Relaxed structures: Fm-3m MgSe(100) on I-42d CuGaS2(110)

8 cells of MgSe(100) on 3 of CuGaS2(110), with [01-1] along [1-10]; the film is strained by +1.8% and −2.7% in the plane and +0.4% along its normal. The learned potential PET-MAD placed the film on the substrate, for up to three pairs of terminations. DFT then relaxed up to 6 Å on each side of the interface, with the rest of the substrate held and the rest of the film rigid, and the same atoms of each slab alone.

The interface (36 Cu, 36 Ga, 56 Mg, 72 S and 56 Se atoms), relaxed in r2SCAN+rVV10:
256
Lattice="4.3727 6.0972 0 -14.9392 6.0972 0 0 0 53.76" pbc="T T F"
S -3.189 2.336 6.895
S -11.691 8.434 6.895
S -5.254 8.434 6.895
S -7.486 5.406 7.219
S -1.048 5.406 7.219
S -9.55 11.504 7.219
Cu -7.807 3.237 7.748
Cu -1.369 3.237 7.748
Ga -12.011 6.47 7.74
Ga -5.573 6.471 7.74
Ga 0.864 6.471 7.74
Cu -9.871 9.334 7.748
Cu -4.084 2.87 8.916
Cu -12.586 8.968 8.916
Cu -6.149 8.968 8.916
S 0.088 2.283 9.127
S -10.68 5.25 9.095
S -4.242 5.25 9.095
S 2.195 5.25 9.095
Ga -8.563 6.092 9.092
Ga -2.126 6.092 9.092
Ga 4.312 6.092 9.092
S -8.414 8.38 9.127
S -1.976 8.38 9.127
S -3.174 2.287 10.961
Ga -7.451 3.061 10.971
Ga -1.013 3.061 10.971
S -7.455 5.346 10.978
S -1.018 5.346 10.978
Cu -11.732 6.092 10.956
Cu -5.294 6.093 10.956
Cu 1.143 6.093 10.956
S -11.676 8.384 10.961
S -5.239 8.384 10.961
Ga -9.515 9.158 10.971
S -9.52 11.443 10.978
Cu 0 0 12.847
S 0.029 2.285 12.849
Ga -4.251 3.049 12.847
Ga 2.186 3.049 12.847
S -10.657 5.336 12.845
S -4.219 5.337 12.845
S 2.218 5.337 12.845
Cu -8.502 6.097 12.847
Cu -2.065 6.097 12.847
S -8.472 8.382 12.849
S -2.035 8.382 12.849
Ga -6.316 9.146 12.847
S -3.187 2.288 14.725
Cu -7.47 3.049 14.723
Cu -1.032 3.049 14.723
S -7.44 5.334 14.721
S -1.003 5.334 14.721
Ga -11.721 6.097 14.723
Ga -5.283 6.097 14.723
Ga 1.154 6.097 14.723
S -11.689 8.385 14.725
S -5.252 8.385 14.725
Cu -9.534 9.146 14.723
S -9.505 11.431 14.721
Ga 0 0 16.599
S 0.031 2.288 16.597
Cu -4.251 3.049 16.599
Cu 2.186 3.049 16.599
S -10.659 5.334 16.6
S -4.221 5.334 16.6
S 2.216 5.334 16.6
Ga -8.502 6.097 16.599
Ga -2.065 6.097 16.599
S -8.47 8.385 16.597
S -2.033 8.385 16.597
Cu -6.316 9.146 16.599
S -3.189 2.285 18.473
Ga -7.47 3.049 18.474
Ga -1.032 3.049 18.474
S -7.438 5.337 18.476
S -1.001 5.337 18.476
Cu -11.721 6.097 18.474
Cu -5.283 6.097 18.474
Cu 1.154 6.097 18.474
S -11.691 8.382 18.473
S -5.254 8.382 18.473
Ga -9.534 9.146 18.474
S -9.503 11.434 18.476
S -10.657 5.336 20.348
S -4.219 5.337 20.348
S 2.218 5.337 20.348
Cu 0 0 20.35
S 0.029 2.285 20.352
Ga -4.251 3.049 20.35
Ga 2.186 3.049 20.35
Cu -8.502 6.097 20.35
Cu -2.065 6.097 20.35
S -8.472 8.382 20.352
S -2.035 8.382 20.352
Ga -6.316 9.146 20.35
S -3.187 2.288 22.228
Cu -7.47 3.049 22.226
Cu -1.032 3.049 22.226
S -7.44 5.334 22.224
S -1.003 5.334 22.224
Ga -11.721 6.097 22.226
Ga -5.283 6.097 22.226
Ga 1.154 6.097 22.226
S -11.689 8.385 22.228
S -5.252 8.385 22.228
Cu -9.534 9.146 22.226
S -9.505 11.431 22.224
Cu -4.276 3.064 24.046
S -4.201 5.313 24.041
S -2.012 8.378 24.029
S 0.086 2.259 24.076
S 2.268 5.279 24.07
Ga -8.523 6.104 24.107
Ga -2.081 6.116 24.064
Cu -6.383 9.189 24.068
S -10.7 5.379 24.156
S -8.532 8.402 24.162
Cu -12.672 9.075 24.244
Ga -10.518 12.157 24.152
Ga -1.114 3.1 25.819
Cu 1.118 6.139 25.791
S -5.184 8.324 25.819
S -3.229 2.303 25.89
Ga -7.459 3.051 25.874
S -7.359 5.304 25.897
S -1.01 5.362 25.908
Cu -5.252 6.081 25.883
S -9.461 11.416 26.104
Cu -11.658 6.083 26.187
Ga -9.506 9.098 26.15
S -11.717 8.392 26.266
Cu -0.358 0.172 27.482
Ga -4.261 3.18 27.728
Cu -2.125 6.089 27.727
S -1.99 8.36 27.707
Ga -6.087 9.082 27.738
S -0.202 2.408 27.773
Ga 1.862 3.393 27.827
S -4.26 5.39 27.766
S 1.931 5.599 27.808
S -8.197 8.197 27.828
S -10.421 5.193 27.902
Cu -8.29 5.924 27.873
Se -5.091 8.258 29.945
Se -3.75 2.667 30.085
Se -7.187 5.152 30.169
Mg -4.485 5.553 30.205
Se -1.593 5.77 30.218
Mg 1.095 6.121 30.21
Mg -2.351 8.572 30.2
Mg -1.1 3.11 30.266
Se 1.651 3.404 30.42
Mg -9.912 4.876 30.369
Mg -7.78 7.812 30.429
Se -0.605 0.455 30.564
Se -10.378 7.465 30.578
Se -8.155 10.444 30.607
Mg -12.936 6.88 30.73
Mg -10.694 10.067 30.739
Se -2.23 8.52 32.944
Mg -7.116 5.102 32.984
Se -4.406 5.48 32.952
Mg -1.687 5.837 32.965
Se -1.23 3.201 33.091
Se -9.746 4.675 33.146
Se 0.959 6.24 33.09
Mg -0.715 0.521 33.188
Mg -3.89 2.791 33.164
Mg 1.473 3.563 33.242
Mg -10.282 7.378 33.195
Se -7.545 7.73 33.157
Mg -4.921 8.153 33.222
Mg -8.087 10.419 33.206
Se -12.973 7.015 33.316
Se -10.809 10.049 33.318
Se -0.715 0.517 35.901
Se -3.904 2.803 35.901
Mg -1.216 3.184 35.901
Se 1.471 3.565 35.901
Mg -9.779 4.709 35.901
Se -7.092 5.09 35.901
Mg -4.404 5.471 35.901
Se -1.717 5.852 35.901
Mg 0.97 6.233 35.901
Mg -12.967 6.995 35.901
Se -10.28 7.376 35.901
Mg -7.593 7.757 35.901
Se -4.905 8.138 35.901
Mg -2.218 8.519 35.901
Mg -10.781 10.044 35.901
Se -8.094 10.425 35.901
Mg -0.715 0.517 38.637
Mg -3.904 2.803 38.637
Se -1.216 3.184 38.637
Mg 1.471 3.565 38.637
Se -9.779 4.709 38.637
Mg -7.092 5.09 38.637
Se -4.404 5.471 38.637
Mg -1.717 5.852 38.637
Se 0.97 6.233 38.637
Se -12.967 6.995 38.637
Mg -10.28 7.376 38.637
Se -7.593 7.757 38.637
Mg -4.905 8.138 38.637
Se -2.218 8.519 38.637
Se -10.781 10.044 38.637
Mg -8.094 10.425 38.637
Se -0.715 0.517 41.374
Se -3.904 2.803 41.374
Mg -1.216 3.184 41.374
Se 1.471 3.565 41.374
Mg -9.779 4.709 41.374
Se -7.092 5.09 41.374
Mg -4.404 5.471 41.374
Se -1.717 5.852 41.374
Mg 0.97 6.233 41.374
Mg -12.967 6.995 41.374
Se -10.28 7.376 41.374
Mg -7.593 7.757 41.374
Se -4.905 8.138 41.374
Mg -2.218 8.519 41.374
Mg -10.781 10.044 41.374
Se -8.094 10.425 41.374
Se -1.216 3.182 44.07
Se -9.779 4.707 44.07
Se -4.405 5.469 44.07
Se 0.97 6.231 44.07
Se -12.967 6.993 44.07
Se -7.593 7.755 44.07
Se -2.218 8.517 44.07
Se -10.781 10.042 44.07
Mg -0.713 0.517 44.176
Mg -3.902 2.804 44.176
Mg 1.473 3.566 44.176
Mg -7.09 5.09 44.176
Mg -1.715 5.853 44.176
Mg -10.278 7.377 44.176
Mg -4.904 8.139 44.176
Mg -8.092 10.426 44.176
Mg -1.217 3.188 46.703
Mg -9.78 4.712 46.703
Mg -4.405 5.474 46.703
Mg 0.969 6.236 46.703
Mg -12.968 6.998 46.703
Mg -7.594 7.761 46.703
Mg -2.219 8.523 46.703
Mg -10.782 10.047 46.703
Se -0.717 0.517 46.918
Se -3.905 2.804 46.918
Se 1.47 3.566 46.918
Se -7.093 5.09 46.918
Se -1.719 5.852 46.918
Se -10.281 7.377 46.918
Se -4.907 8.139 46.918
Se -8.095 10.425 46.918

The strained slab of Fm-3m MgSe(100) alone (56 Mg and 56 Se atoms), relaxed in r2SCAN+rVV10:
112
Lattice="4.3727 6.0972 0 -14.9392 6.0972 0 0 0 30.24" pbc="T T F"
Se -0.696 0.506 6.817
Se -3.885 2.793 6.817
Se 1.49 3.555 6.817
Se -7.073 5.079 6.817
Se -1.698 5.842 6.817
Se -10.261 7.366 6.817
Se -4.886 8.128 6.817
Se -8.075 10.414 6.817
Mg -1.197 3.174 7.055
Mg -9.76 4.699 7.055
Mg -4.386 5.461 7.055
Mg 0.989 6.223 7.055
Mg -12.948 6.985 7.055
Mg -7.574 7.747 7.055
Mg -2.199 8.509 7.055
Mg -10.762 10.034 7.055
Mg -0.696 0.507 9.58
Mg -3.884 2.793 9.58
Mg 1.49 3.556 9.58
Mg -7.072 5.08 9.58
Mg -1.698 5.842 9.58
Mg -10.261 7.366 9.58
Mg -4.886 8.129 9.58
Mg -8.074 10.415 9.58
Se -1.197 3.174 9.675
Se -9.76 4.699 9.675
Se -4.385 5.461 9.675
Se 0.989 6.223 9.675
Se -12.948 6.985 9.675
Se -7.573 7.747 9.675
Se -2.199 8.509 9.675
Se -10.762 10.034 9.675
Se -0.695 0.508 12.382
Se -3.883 2.794 12.382
Mg -1.196 3.175 12.382
Se 1.492 3.556 12.382
Mg -9.759 4.7 12.382
Se -7.071 5.081 12.382
Mg -4.384 5.462 12.382
Se -1.697 5.843 12.382
Mg 0.991 6.224 12.382
Mg -12.947 6.986 12.382
Se -10.259 7.367 12.382
Mg -7.572 7.748 12.382
Se -4.885 8.129 12.382
Mg -2.198 8.51 12.382
Mg -10.761 10.035 12.382
Se -8.073 10.416 12.382
Mg -0.695 0.508 15.119
Mg -3.883 2.794 15.119
Se -1.196 3.175 15.119
Mg 1.492 3.556 15.119
Se -9.759 4.7 15.119
Mg -7.071 5.081 15.119
Se -4.384 5.462 15.119
Mg -1.697 5.843 15.119
Se 0.991 6.224 15.119
Se -12.947 6.986 15.119
Mg -10.259 7.367 15.119
Se -7.572 7.748 15.119
Mg -4.885 8.129 15.119
Se -2.198 8.51 15.119
Se -10.761 10.035 15.119
Mg -8.073 10.416 15.119
Se -0.695 0.508 17.856
Se -3.883 2.794 17.856
Mg -1.196 3.175 17.856
Se 1.492 3.556 17.856
Mg -9.759 4.7 17.856
Se -7.071 5.081 17.856
Mg -4.384 5.462 17.856
Se -1.697 5.843 17.856
Mg 0.991 6.224 17.856
Mg -12.947 6.986 17.856
Se -10.259 7.367 17.856
Mg -7.572 7.748 17.856
Se -4.885 8.129 17.856
Mg -2.198 8.51 17.856
Mg -10.761 10.035 17.856
Se -8.073 10.416 17.856
Se -1.196 3.173 20.551
Se -9.759 4.698 20.551
Se -4.384 5.46 20.551
Se 0.99 6.222 20.551
Se -12.947 6.984 20.551
Se -7.572 7.746 20.551
Se -2.198 8.508 20.551
Se -10.761 10.033 20.551
Mg -0.693 0.508 20.658
Mg -3.881 2.795 20.658
Mg 1.493 3.557 20.658
Mg -7.069 5.082 20.658
Mg -1.695 5.844 20.658
Mg -10.258 7.368 20.658
Mg -4.883 8.13 20.658
Mg -8.071 10.417 20.658
Mg -1.197 3.179 23.185
Mg -9.759 4.703 23.185
Mg -4.385 5.465 23.185
Mg 0.99 6.227 23.185
Mg -12.948 6.989 23.185
Mg -7.573 7.752 23.185
Mg -2.199 8.514 23.185
Mg -10.761 10.038 23.185
Se -0.696 0.508 23.4
Se -3.885 2.795 23.4
Se 1.49 3.557 23.4
Se -7.073 5.081 23.4
Se -1.698 5.843 23.4
Se -10.261 7.368 23.4
Se -4.886 8.13 23.4
Se -8.075 10.416 23.4
